Relaxed structures from a DFT study of these cases:
- (3-aminopropyl)triethoxysilane adsorbed on amorphous Al2O3 with 7.2 OH per nm²
- the reaction O-H* + APTES → O-Si(OEt)2(C3H8N)* + EtOH (APTES = (3-aminopropyl)triethoxysilane) on amorphous Al2O3 with 7.2 OH per nm²
- the reaction APTES → C9H22NO3Si* + H* (by N-H scission; APTES = (3-aminopropyl)triethoxysilane) on amorphous Al2O3 with 7.2 OH per nm²
- the reaction OH* + APTES → C9H22NO3Si* + H2O (APTES = (3-aminopropyl)triethoxysilane) on amorphous Al2O3 with 7.2 OH per nm²

They can include metastable forms and reference structures, such as a clean host or a free molecule. Learned potentials proposed many of the starting structures, and made any amorphous part.

A slab (Al36C9H35NO63Si), relaxed in r2SCAN+rVV10 with the first 52 atoms held:
145
Lattice="10.3634 0 0 -0.0736 10.699 0 0 0 35" pbc="T T F"
H 0.559 4.656 6
H 9.607 0.713 6.198
H 5.632 10.403 6.731
O 0.467 5.129 6.828
O 9.748 10.666 6.761
H 9.216 6.821 7.071
O 5.081 10.394 7.52
H 5.85 3.325 7.611
H 1.074 0.032 7.696
O 8.667 6.339 7.703
O 9.895 2.857 7.856
O 7.309 9.059 7.923
O 7.394 1.112 8.008
O 5.21 2.731 8.013
O 2.407 3.369 8.13
Al 9.449 4.684 8.081
Al 1.776 5.05 8.104
O 2.843 6.349 8.106
Al 8.641 10.293 8.097
O 1.708 0.529 8.281
Al 1.059 2.227 8.485
Al 5.694 1.061 8.626
O 7.882 4.029 8.639
O 9.609 8.793 8.656
Al 8.473 2.212 8.85
Al 5.698 9.097 8.78
Al 8.071 7.672 8.858
O 3.776 9.044 9.201
Al 3.864 3.176 9.336
O 0.419 4.942 9.326
O 9.387 0.712 9.424
Al 3.141 7.388 9.432
O 4.031 1.361 9.509
O 6.329 7.542 9.528
Al 2.936 10.63 9.5
O 5.972 10.427 9.972
Al 6.879 4.149 10.114
O 0.801 2.328 10.245
O 5.134 4.168 10.174
Al 10.305 8.272 10.16
O 1.593 7.613 10.329
O 9.011 7.104 10.36
O 7.605 2.534 10.503
O 2.728 4.054 10.619
Al 0.226 0.58 10.739
O 4.096 6.629 10.674
Al 0.954 4.024 10.782
O 1.936 10.629 10.955
O 7.274 5.504 11.122
Al 5.875 6.843 11.183
O 9.971 9.604 11.252
Al 4.009 4.947 11.604
Al 5.885 10.128 11.647
Al 8.895 5.936 11.697
O 10.05 4.549 11.943
Al 8.022 1.814 12.083
Al 1.988 7.266 12.086
O 9.746 1.32 12.217
O 6.368 8.449 12.192
O 4.387 10.525 12.526
O 6.897 0.556 12.568
O 2.482 5.648 12.572
O 5.231 5.971 12.62
O 0.259 7.405 12.644
Al 2.547 10.39 12.685
O 4.525 3.551 12.752
Al 10.099 9.111 12.895
O 2.72 8.536 13.079
O 7.649 3.124 13.178
O 2.326 1.406 13.351
O 8.606 5.918 13.508
O 0.869 10.225 13.536
Al 0.399 1.206 13.721
Al 3.506 2.584 13.83
Al 6.02 3.323 13.763
Al 9.664 4.347 13.797
Al 7.065 8.503 13.868
O 8.814 8.601 13.952
Al 5.336 0.211 14.076
O 0.328 2.93 14.264
Al 2.269 5.347 14.315
Al 5.119 6.147 14.321
Al 9.948 7.021 14.448
O 5.081 1.904 14.503
O 0.548 5.506 14.53
H 1.226 3.247 14.64
O 2.679 3.749 14.813
O 6.482 7.147 14.813
O 6.646 9.993 14.777
O 6.044 4.713 14.892
O 3.484 6.572 14.888
O 9.43 0.947 14.974
Al 2.827 8.338 14.965
O 3.951 9.901 14.971
Al 7.636 5.621 15.086
O 0.941 8.053 15.155
O 8.652 4.128 15.343
Al 8.051 10.665 15.66
Al 9.129 2.519 15.926
O 8.848 6.721 15.94
H 0.688 8.547 15.946
H 4.091 10.001 15.935
H 8.581 7.585 16.318
O 7.618 1.529 16.427
H 4.596 3.839 16.671
O 2.912 8.562 16.738
O 8.619 9.38 16.702
H 2.607 2.007 16.827
H 6.839 1.787 16.954
H 2.372 0.307 17.229
N 10.244 2.674 17.323
H 2.599 7.823 17.262
H 6.009 8.75 17.279
O 5.127 10.551 17.535
C 2.663 1.281 17.646
H 0.126 3.6 17.648
H 6.867 4.49 17.614
H 8.703 9.546 17.641
C 4.864 3.719 17.721
H 10.354 0.676 17.862
O 5.364 2.385 17.919
H 5.613 5.727 17.874
C 5.928 4.711 18.13
C 5.585 9.315 18.112
Si 4.405 1.084 18.26
C 0.203 1.662 18.301
H 3.955 3.868 18.315
H 4.722 8.759 18.485
C 1.666 1.661 18.751
H 7.327 10.31 18.912
H 9.942 1.734 19.21
H 1.899 2.658 19.15
H 6.122 4.668 19.204
C 6.619 9.529 19.201
H 7.17 8.6 19.372
H 1.77 0.967 19.592
O 4.426 0.8 19.873
H 6.156 9.839 20.135
H 4.136 2.789 20.422
H 6.577 2.249 20.574
C 4.483 1.838 20.847
C 5.889 1.995 21.383
H 3.786 1.572 21.647
H 6.229 1.067 21.846
H 5.925 2.788 22.134

A slab (Al36C9H35NO63Si), relaxed in r2SCAN+rVV10 with the first 52 atoms held:
145
Lattice="10.3634 0 0 -0.0736 10.699 0 0 0 35" pbc="T T F"
H 0.559 4.656 6
H 9.607 0.713 6.198
H 5.632 10.403 6.731
O 0.467 5.129 6.828
O 9.748 10.666 6.761
H 9.216 6.821 7.071
O 5.081 10.394 7.52
H 5.85 3.325 7.611
H 1.074 0.032 7.696
O 8.667 6.339 7.703
O 9.895 2.857 7.856
O 7.309 9.059 7.923
O 7.394 1.112 8.008
O 5.21 2.731 8.013
O 2.407 3.369 8.13
Al 9.449 4.684 8.081
Al 1.776 5.05 8.104
O 2.843 6.349 8.106
Al 8.641 10.293 8.097
O 1.708 0.529 8.281
Al 1.059 2.227 8.485
Al 5.694 1.061 8.626
O 7.882 4.029 8.639
O 9.609 8.793 8.656
Al 8.473 2.212 8.85
Al 5.698 9.097 8.78
Al 8.071 7.672 8.858
O 3.776 9.044 9.201
Al 3.864 3.176 9.336
O 0.419 4.942 9.326
O 9.387 0.712 9.424
Al 3.141 7.388 9.432
O 4.031 1.361 9.509
O 6.329 7.542 9.528
Al 2.936 10.63 9.5
O 5.972 10.427 9.972
Al 6.879 4.149 10.114
O 0.801 2.328 10.245
O 5.134 4.168 10.174
Al 10.305 8.272 10.16
O 1.593 7.613 10.329
O 9.011 7.104 10.36
O 7.605 2.534 10.503
O 2.728 4.054 10.619
Al 0.226 0.58 10.739
O 4.096 6.629 10.674
Al 0.954 4.024 10.782
O 1.936 10.629 10.955
O 7.274 5.504 11.122
Al 5.875 6.843 11.183
O 9.971 9.604 11.252
Al 4.009 4.947 11.604
Al 5.884 10.126 11.646
Al 8.895 5.937 11.697
O 10.05 4.549 11.944
Al 8.021 1.815 12.085
Al 1.988 7.264 12.085
O 9.745 1.319 12.218
O 6.369 8.449 12.193
O 4.387 10.524 12.523
O 6.892 0.558 12.57
O 2.482 5.647 12.573
O 5.231 5.973 12.62
O 0.258 7.403 12.641
Al 2.548 10.391 12.684
O 4.523 3.554 12.756
Al 10.1 9.109 12.894
O 2.721 8.535 13.077
O 7.648 3.124 13.181
O 2.325 1.406 13.353
O 8.605 5.917 13.509
O 0.872 10.222 13.535
Al 0.399 1.203 13.723
Al 3.505 2.584 13.833
Al 6.018 3.323 13.768
Al 9.664 4.349 13.797
Al 7.066 8.503 13.869
O 8.816 8.594 13.949
Al 5.343 0.214 14.069
O 0.324 2.928 14.269
Al 2.268 5.347 14.315
Al 5.119 6.147 14.322
Al 9.944 7.022 14.447
O 5.079 1.902 14.5
O 0.547 5.508 14.529
H 1.223 3.245 14.645
O 2.675 3.749 14.814
O 6.482 7.147 14.814
O 6.648 9.994 14.777
O 6.043 4.713 14.896
O 3.483 6.574 14.89
O 9.438 0.936 14.98
Al 2.826 8.338 14.957
O 3.956 9.901 14.966
Al 7.636 5.62 15.088
O 0.939 8.053 15.151
O 8.658 4.133 15.346
Al 8.039 10.679 15.67
Al 9.143 2.521 15.918
O 8.846 6.724 15.943
H 0.687 8.559 15.933
H 4.086 10.005 15.928
H 8.569 7.582 16.325
O 7.618 1.555 16.405
O 2.899 8.574 16.73
O 8.567 9.391 16.729
H 2.592 1.983 16.843
H 4.491 3.982 16.793
H 6.825 1.833 16.905
H 2.42 0.267 17.204
N 10.267 2.639 17.315
H 2.582 7.835 17.251
H 5.992 8.762 17.32
H 6.895 4.486 17.49
C 2.671 1.24 17.647
H 8.812 9.598 17.631
O 5.19 10.601 17.57
H 0.15 3.549 17.681
H 0.006 0.62 17.766
O 5.378 2.412 17.789
C 4.896 3.766 17.784
H 5.73 5.74 17.978
C 6.034 4.7 18.128
C 5.534 9.325 18.136
Si 4.425 1.141 18.243
C 0.202 1.585 18.258
H 4.619 8.806 18.425
H 4.081 3.871 18.511
C 1.651 1.565 18.747
H 7.306 10.142 19.057
H 9.913 1.613 19.15
H 1.876 2.541 19.197
H 6.355 4.576 19.164
C 6.495 9.451 19.299
H 6.93 8.474 19.523
H 1.741 0.837 19.558
O 4.392 1.066 19.877
H 5.993 9.815 20.195
H 6.363 1.448 20.424
C 5.341 1.68 20.747
H 5.224 2.769 20.694
H 5.233 0.115 22.222
C 5.101 1.196 22.157
H 4.084 1.434 22.471
H 5.8 1.673 22.847

A slab (Al36H14O61), relaxed in r2SCAN+rVV10 with the first 52 atoms held:
111
Lattice="10.3634 0 0 -0.0736 10.699 0 0 0 35" pbc="T T F"
H 0.559 4.656 6
H 9.607 0.713 6.199
H 5.632 10.403 6.731
O 0.467 5.129 6.829
O 9.748 10.666 6.761
H 9.216 6.821 7.071
O 5.081 10.394 7.52
H 5.85 3.325 7.611
H 1.074 0.032 7.696
O 8.667 6.339 7.703
O 9.895 2.857 7.856
O 7.309 9.059 7.923
O 7.394 1.112 8.008
O 5.21 2.731 8.013
O 2.407 3.369 8.13
Al 9.449 4.684 8.081
Al 1.776 5.05 8.104
O 2.843 6.349 8.106
Al 8.641 10.293 8.097
O 1.708 0.529 8.281
Al 1.059 2.227 8.485
Al 5.694 1.061 8.626
O 7.882 4.029 8.639
O 9.609 8.793 8.656
Al 8.473 2.212 8.85
Al 5.698 9.097 8.78
Al 8.071 7.672 8.858
O 3.776 9.044 9.201
Al 3.864 3.176 9.336
O 0.419 4.942 9.326
O 9.387 0.712 9.424
Al 3.141 7.388 9.432
O 4.031 1.361 9.509
O 6.329 7.542 9.528
Al 2.936 10.63 9.5
O 5.972 10.427 9.972
Al 6.879 4.149 10.114
O 0.801 2.328 10.245
O 5.134 4.168 10.174
Al 10.305 8.272 10.16
O 1.593 7.613 10.329
O 9.011 7.104 10.36
O 7.605 2.534 10.503
O 2.728 4.054 10.619
Al 0.226 0.58 10.739
O 4.096 6.629 10.674
Al 0.954 4.024 10.781
O 1.936 10.629 10.955
O 7.274 5.504 11.122
Al 5.875 6.843 11.183
O 9.971 9.604 11.252
Al 4.009 4.947 11.604
Al 5.888 10.123 11.642
Al 8.892 5.934 11.7
O 10.054 4.546 11.952
Al 8.016 1.818 12.088
Al 1.988 7.267 12.083
O 9.745 1.329 12.21
O 6.371 8.449 12.191
O 4.388 10.534 12.502
O 6.892 0.552 12.576
O 2.476 5.65 12.569
O 5.235 5.971 12.621
O 0.266 7.422 12.663
Al 2.552 10.396 12.689
O 4.513 3.569 12.77
Al 10.093 9.123 12.897
O 2.733 8.533 13.064
O 7.633 3.124 13.18
O 2.307 1.427 13.323
O 8.611 5.927 13.51
O 0.877 10.225 13.533
Al 0.398 1.205 13.711
Al 3.492 2.588 13.832
Al 6.012 3.333 13.782
Al 9.671 4.359 13.808
Al 7.061 8.505 13.871
Al 5.34 0.232 14.047
O 8.812 8.618 13.961
O 0.301 2.914 14.34
Al 2.266 5.353 14.312
Al 5.128 6.14 14.325
O 5.07 1.911 14.498
O 0.546 5.51 14.533
Al 9.956 7.037 14.459
H 1.244 3.25 14.657
O 2.621 3.737 14.799
O 6.488 7.144 14.806
O 6.616 9.989 14.786
O 9.398 0.92 14.923
O 6.045 4.714 14.918
O 3.491 6.566 14.88
Al 2.844 8.333 14.934
O 3.879 9.989 14.908
Al 7.641 5.627 15.094
O 0.98 8.042 15.173
O 8.654 4.135 15.343
Al 8.042 10.651 15.651
Al 9.169 2.51 15.862
O 8.853 6.739 15.942
H 3.881 10.061 15.88
H 0.836 8.361 16.073
H 8.569 7.584 16.346
O 7.606 1.559 16.357
O 2.999 8.613 16.692
O 8.484 9.416 16.79
H 6.99 1.775 17.056
O 10.124 2.462 17.285
H 3.043 7.869 17.29
H 0.289 3.211 17.554
H 8.979 9.669 17.571

A slab (Al36C7H31NO63Si), relaxed in r2SCAN+rVV10 with the first 52 atoms held:
139
Lattice="10.3634 0 0 -0.0736 10.699 0 0 0 35" pbc="T T F"
H 0.559 4.656 6
H 9.607 0.713 6.199
H 5.632 10.403 6.731
O 0.467 5.129 6.829
O 9.748 10.666 6.761
H 9.216 6.821 7.071
O 5.081 10.394 7.52
H 5.85 3.325 7.611
H 1.074 0.032 7.696
O 8.667 6.339 7.703
O 9.895 2.857 7.856
O 7.309 9.059 7.923
O 7.394 1.112 8.008
O 5.21 2.731 8.013
O 2.407 3.369 8.13
Al 9.449 4.684 8.081
Al 1.776 5.05 8.104
O 2.843 6.349 8.106
Al 8.641 10.293 8.097
O 1.708 0.529 8.281
Al 1.059 2.227 8.485
Al 5.694 1.061 8.626
O 7.882 4.029 8.639
O 9.609 8.793 8.656
Al 8.473 2.212 8.85
Al 5.698 9.097 8.78
Al 8.071 7.672 8.858
O 3.776 9.044 9.201
Al 3.864 3.176 9.336
O 0.419 4.942 9.326
O 9.387 0.712 9.424
Al 3.141 7.388 9.432
O 4.031 1.361 9.509
O 6.329 7.542 9.528
Al 2.936 10.63 9.5
O 5.972 10.427 9.972
Al 6.879 4.149 10.114
O 0.801 2.328 10.245
O 5.134 4.168 10.174
Al 10.305 8.272 10.16
O 1.593 7.613 10.329
O 9.011 7.104 10.36
O 7.605 2.534 10.503
O 2.728 4.054 10.619
Al 0.226 0.58 10.739
O 4.096 6.629 10.674
Al 0.954 4.024 10.781
O 1.936 10.629 10.955
O 7.274 5.504 11.122
Al 5.875 6.843 11.183
O 9.971 9.604 11.252
Al 4.009 4.947 11.604
Al 5.901 10.121 11.64
Al 8.888 5.937 11.719
O 10.044 4.535 11.954
Al 8.036 1.822 12.083
Al 1.994 7.263 12.076
O 9.757 1.327 12.225
O 6.365 8.441 12.197
O 4.394 10.547 12.481
O 6.889 0.576 12.571
O 2.48 5.646 12.569
O 5.24 5.961 12.618
O 0.268 7.419 12.646
O 4.525 3.544 12.748
Al 2.561 10.398 12.685
Al 10.102 9.123 12.896
O 2.748 8.534 13.043
O 7.694 3.128 13.205
O 2.317 1.435 13.341
O 8.596 5.933 13.53
O 0.893 10.222 13.526
Al 0.416 1.199 13.724
Al 6.037 3.363 13.737
Al 3.507 2.597 13.845
Al 9.584 4.358 13.822
Al 7.059 8.461 13.879
O 8.804 8.643 13.942
Al 5.345 0.235 14.018
Al 2.257 5.352 14.312
Al 5.14 6.13 14.321
O 0.261 2.901 14.397
Al 9.948 7.008 14.411
O 5.116 1.921 14.51
O 0.533 5.48 14.52
H 1.187 3.257 14.692
O 2.637 3.743 14.811
O 6.599 9.97 14.755
O 6.014 4.688 14.907
O 3.496 6.571 14.868
O 6.469 7.144 14.868
Al 2.85 8.337 14.91
O 3.87 10.015 14.876
O 9.441 0.876 14.963
O 0.993 8.024 15.125
O 8.642 4.129 15.412
Al 7.591 5.636 15.403
Al 8.027 10.625 15.604
Al 9.136 2.476 15.845
H 3.852 10.105 15.846
O 8.936 6.824 15.917
H 0.813 8.366 16.009
H 6.618 1.846 16.161
O 7.521 1.539 16.298
H 8.669 7.686 16.307
O 3.002 8.664 16.662
O 8.434 9.4 16.77
H 1.428 6.044 17.143
N 7.019 5.405 17.343
H 2.885 7.949 17.285
O 9.969 2.399 17.354
H 6.789 4.414 17.38
H 3.149 5.802 17.5
H 8.963 9.651 17.528
H 1.933 3.657 17.595
H 6.151 5.888 17.562
H 9.021 5.551 17.933
C 2.142 5.764 17.923
C 1.831 4.373 18.419
C 8.044 5.714 18.383
H 7.964 6.782 18.595
H 2.063 6.488 18.739
H 7.523 2.931 18.763
Si 9.973 2.984 18.847
O 0.502 4.355 18.932
H -0.019 10.213 18.889
H 8.781 0.195 19.079
H 2.524 4.075 19.216
C 8.238 3.398 19.453
C 9.573 10.491 19.613
C 7.915 4.888 19.651
O 0.358 1.959 19.888
H 6.911 5.009 20.077
H 9.255 9.599 20.156
H 8.075 2.88 20.405
H 8.615 5.31 20.377
C 10.206 0.833 20.562
H 0.665 0.407 21.144
H 9.431 1.144 21.275

A slab (Al36C7H31NO63Si), relaxed in r2SCAN+rVV10 with the first 52 atoms held:
139
Lattice="10.3634 0 0 -0.0736 10.699 0 0 0 35" pbc="T T F"
H 0.559 4.656 6
H 9.607 0.713 6.198
H 5.632 10.403 6.731
O 0.467 5.129 6.828
O 9.748 10.666 6.761
H 9.216 6.821 7.071
O 5.081 10.394 7.52
H 5.85 3.325 7.611
H 1.074 0.032 7.696
O 8.667 6.339 7.703
O 9.895 2.857 7.856
O 7.309 9.059 7.923
O 7.394 1.112 8.008
O 5.21 2.731 8.013
O 2.407 3.369 8.13
Al 9.449 4.684 8.081
Al 1.776 5.05 8.104
O 2.843 6.349 8.106
Al 8.641 10.293 8.097
O 1.708 0.529 8.281
Al 1.059 2.227 8.485
Al 5.694 1.061 8.626
O 7.882 4.029 8.639
O 9.609 8.793 8.656
Al 8.473 2.212 8.85
Al 5.698 9.097 8.78
Al 8.071 7.672 8.858
O 3.776 9.044 9.201
Al 3.864 3.176 9.336
O 0.419 4.942 9.326
O 9.387 0.712 9.424
Al 3.141 7.388 9.432
O 4.031 1.361 9.509
O 6.329 7.542 9.528
Al 2.936 10.63 9.5
O 5.972 10.427 9.972
Al 6.879 4.149 10.114
O 0.801 2.328 10.245
O 5.134 4.168 10.174
Al 10.305 8.272 10.16
O 1.593 7.613 10.329
O 9.011 7.104 10.36
O 7.605 2.534 10.503
O 2.728 4.054 10.619
Al 0.226 0.58 10.739
O 4.096 6.629 10.674
Al 0.954 4.024 10.781
O 1.936 10.629 10.955
O 7.274 5.504 11.122
Al 5.875 6.843 11.183
O 9.971 9.604 11.252
Al 4.009 4.947 11.604
Al 5.901 10.124 11.641
Al 8.886 5.937 11.718
O 10.041 4.537 11.953
Al 8.035 1.824 12.085
Al 1.997 7.264 12.077
O 9.756 1.324 12.224
O 6.369 8.443 12.19
O 4.393 10.547 12.484
O 6.89 0.577 12.572
O 2.477 5.643 12.564
O 5.242 5.96 12.614
O 0.275 7.428 12.657
Al 2.56 10.396 12.687
O 4.526 3.548 12.755
Al 10.099 9.127 12.896
O 2.756 8.531 13.045
O 7.696 3.127 13.212
O 2.311 1.435 13.337
O 8.6 5.945 13.529
O 0.895 10.219 13.528
Al 0.414 1.196 13.724
Al 3.503 2.595 13.842
Al 6.037 3.358 13.751
Al 9.577 4.366 13.823
Al 7.062 8.462 13.868
Al 5.338 0.234 14.024
O 8.807 8.651 13.952
Al 2.256 5.344 14.307
Al 5.146 6.124 14.315
O 0.243 2.903 14.39
Al 9.961 7.011 14.418
O 5.105 1.919 14.511
O 0.534 5.479 14.52
H 1.169 3.256 14.692
O 2.624 3.734 14.809
O 6.59 9.961 14.752
O 6.018 4.688 14.915
O 3.502 6.553 14.856
O 6.471 7.147 14.855
Al 2.869 8.323 14.909
O 3.855 10.023 14.881
O 9.446 0.864 14.965
O 1.015 8.022 15.145
O 8.636 4.146 15.421
Al 7.587 5.642 15.414
Al 8.021 10.618 15.596
Al 9.122 2.482 15.826
O 8.957 6.828 15.933
H 3.849 10.107 15.851
H 0.851 8.314 16.049
O 7.517 1.539 16.245
H 6.61 1.856 16.224
H 8.687 7.698 16.302
O 3.088 8.601 16.661
O 8.395 9.416 16.803
H 1.442 5.89 17.213
O 9.976 2.404 17.315
N 6.947 5.784 17.338
H 2.955 7.876 17.27
H 3.195 5.691 17.392
H 2.053 3.506 17.524
H 6.039 5.346 17.468
H 6.793 6.783 17.464
H 9.048 9.652 17.466
H 0.749 10.623 17.499
H 7.309 3.275 17.92
C 2.236 5.605 17.91
H 8.892 5.28 17.953
C 2.02 4.187 18.382
C 7.89 5.275 18.383
H 0.597 9.12 18.454
C 0.875 10.18 18.49
H 1.935 10.227 18.739
C 7.484 3.879 18.815
H 2.219 6.297 18.758
Si 10.162 2.796 18.856
O 0.76 4.105 19.043
H 2.805 3.885 19.085
H 7.893 5.951 19.242
H 9.413 0.176 19.266
H 6.524 3.937 19.343
C 0.12 0.22 19.524
O 0.544 1.567 19.656
C 8.534 3.189 19.689
H 8.119 2.245 20.059
H 0.154 10.443 20.504
H 8.741 3.788 20.583

A slab (Al36C9H37NO64Si), relaxed in r2SCAN+rVV10 with the first 52 atoms held:
148
Lattice="10.3634 0 0 -0.0736 10.699 0 0 0 35" pbc="T T F"
H 0.559 4.656 6
H 9.607 0.713 6.198
H 5.632 10.403 6.731
O 0.467 5.129 6.828
O 9.748 10.666 6.761
H 9.216 6.821 7.071
O 5.081 10.394 7.52
H 5.85 3.325 7.611
H 1.074 0.032 7.696
O 8.667 6.339 7.703
O 9.895 2.857 7.856
O 7.309 9.059 7.923
O 7.394 1.112 8.008
O 5.21 2.731 8.013
O 2.407 3.369 8.13
Al 9.449 4.684 8.081
Al 1.776 5.05 8.104
O 2.843 6.349 8.106
Al 8.641 10.293 8.097
O 1.708 0.529 8.281
Al 1.059 2.227 8.485
Al 5.694 1.061 8.626
O 7.882 4.029 8.639
O 9.609 8.793 8.656
Al 8.473 2.212 8.85
Al 5.698 9.097 8.78
Al 8.071 7.672 8.858
O 3.776 9.044 9.201
Al 3.864 3.176 9.336
O 0.419 4.942 9.326
O 9.387 0.712 9.424
Al 3.141 7.388 9.432
O 4.031 1.361 9.509
O 6.329 7.542 9.528
Al 2.936 10.63 9.5
O 5.972 10.427 9.972
Al 6.879 4.149 10.114
O 0.801 2.328 10.245
O 5.134 4.168 10.174
Al 10.305 8.272 10.16
O 1.593 7.613 10.329
O 9.011 7.104 10.36
O 7.605 2.534 10.503
O 2.728 4.054 10.619
Al 0.226 0.58 10.739
O 4.096 6.629 10.674
Al 0.954 4.024 10.782
O 1.936 10.629 10.955
O 7.274 5.504 11.122
Al 5.875 6.843 11.183
O 9.971 9.604 11.252
Al 4.009 4.947 11.604
Al 5.897 10.125 11.648
Al 8.883 5.935 11.72
O 10.04 4.539 11.951
Al 8.031 1.821 12.084
Al 1.997 7.27 12.076
O 9.751 1.315 12.222
O 6.372 8.445 12.201
O 4.392 10.533 12.509
O 6.891 0.572 12.577
O 2.473 5.648 12.552
O 5.237 5.971 12.613
O 4.541 3.552 12.741
O 0.279 7.435 12.664
Al 2.553 10.389 12.685
Al 10.088 9.131 12.896
O 2.759 8.527 13.058
O 7.694 3.129 13.201
O 2.307 1.42 13.318
O 8.601 5.94 13.537
O 0.887 10.213 13.537
Al 0.404 1.194 13.722
Al 3.506 2.581 13.793
Al 6.042 3.333 13.764
Al 9.582 4.347 13.82
Al 7.063 8.469 13.884
O 8.809 8.643 13.96
Al 5.338 0.23 14.05
Al 2.254 5.339 14.286
Al 5.157 6.118 14.314
O 0.265 2.899 14.366
Al 9.971 7.01 14.418
O 5.078 1.913 14.491
O 0.537 5.475 14.516
H 1.2 3.251 14.646
O 2.625 3.722 14.756
O 6.6 9.971 14.778
O 6.034 4.689 14.899
O 3.507 6.525 14.857
O 6.478 7.145 14.869
Al 2.885 8.301 14.916
O 3.864 9.988 14.929
O 9.441 0.884 14.977
O 1.038 8.01 15.163
O 8.649 4.131 15.403
Al 7.607 5.636 15.376
Al 8.025 10.644 15.631
Al 9.159 2.495 15.89
O 8.968 6.833 15.939
H 3.905 10.08 15.894
H 0.926 8.125 16.115
O 7.567 1.55 16.309
H 8.679 7.701 16.295
H 3.786 3.664 16.641
O 3.117 8.452 16.697
O 8.381 9.431 16.839
H 6.796 1.72 16.87
H 6.306 3.674 17.063
H 0.913 10.351 17.07
H 4.72 5.773 17.23
H 3.209 7.62 17.162
O 10.017 2.539 17.389
N 7.214 5.507 17.376
H 0.595 2.366 17.455
H 9.055 9.669 17.48
C 3.814 3.888 17.712
H 8.16 5.306 17.696
C 6.286 4.445 17.829
H 6.962 6.404 17.784
H 2.809 4.271 17.93
C 4.865 4.972 17.965
O 2.625 1.426 18.14
O 5.341 1.471 18.132
C 0.936 10.344 18.163
H 6.161 10.329 18.241
H 3.052 10.114 18.295
H 0.216 0.302 18.527
H 0.762 9.32 18.507
Si 3.967 2.263 18.576
C 2.36 0.108 18.652
H 6.631 4.004 18.768
C 5.956 0.434 18.929
H 7.904 1.376 18.957
H 4.736 5.427 18.954
H 5.227 0.036 19.64
H 2.385 0.137 19.748
C 7.171 0.967 19.656
H 7.651 0.158 20.213
O 4.073 2.389 20.21
H 1.314 2.566 20.182
H 6.879 1.745 20.363
H 3.165 4.226 20.525
C 3.216 3.23 20.983
C 1.822 2.659 21.144
H 1.863 1.675 21.614
H 1.225 3.316 21.781
H 3.696 3.344 21.958
